Computed properties of Hf2TaSn (Cmcm)

Hf2TaSn was derived from Ti2TaSn (Cmcm; itself a constructed crystal) by replacing Ti by Hf.

The geometry is from r2SCAN (our DFT code, 500 eV cutoff) under symmetry constraints. Values from the hybrid HSE06 (our DFT code), PBEsol (our DFT code) and the machine-learned potential MACE-MPA-0 follow a separate relaxation.

Computing times, on virtual CPUs of a shared AMD EPYC server
Method | k-points | One run
r2SCAN (our DFT code) | 7×7×7 | 80 s on 1 CPU
r2SCAN (VASP) | 7×7×7 | not given
PBEsol (our DFT code) | 7×7×7 | 50 s on 1 CPU
r2SCAN+SOC (our DFT code) | 7×7×7 | 1.9 min on 2 CPUs
MS0 (VASP) | 7×7×7 | not given
HISS (our DFT code) | 6×6×6 | 54 s on 8 CPUs
HSE06 (our DFT code) | 6×6×6 | 55 s on 8 CPUs
MACE-MPA-0 | n/a | under 1 s on 1 CPU
One run is the wall time to compute the 8-atom cell from scratch, at fixed geometry with those k-points, plus any analysis of its bands, orbitals and charges, which differs between methods.

HSE06 tends to make a metal's bands too wide and its moments too large, so a GGA is often nearer to measurement. The density of states is a broadened average over interpolated bands, and can be 20% or more from the value at the Fermi level itself.

The crystal is orthorhombic (Cmcm). Its primitive cell in POSCAR format:
Hf2TaSn
1.0
3.2712 -5.0436 0
3.2712 5.0436 0
0 0 4.952
Hf Sn Ta
4 2 2
Direct
0.143 0.3507 0.75
0.857 0.6493 0.25
0.3507 0.143 0.25
0.6493 0.857 0.75
0.1583 0.8417 0.75
0.8417 0.1583 0.25
0.6341 0.3659 0.75
0.3659 0.6341 0.25

Property | r2SCAN | HSE06 | PBEsol | MACE-MPA-0
Formation energy (eV/atom) | −0.220 | −0.227 | −0.239 | −0.196
Volume per atom (Å³) | 20.43 | 20.51 | 19.96 | 20.38
Bulk modulus (GPa) | n/a | n/a | 141 | 141
Density of states at E_F (states/eV per atom) | 0.69 | 0.62 | 0.74 | n/a
Shear modulus (GPa) | n/a | n/a | 54 | 45
Debye temperature from elasticity (K) | n/a | n/a | 245 | 224
Highest phonon at Γ (cm⁻¹) | 200 | 200 | 200 | 165

It has no band gap in r2SCAN, and the states at the Fermi level are mainly Hf d and Ta d. It has none in HISS or HSE06 either.

At 0 K, r2SCAN finds no imaginary vibration at the zone centre.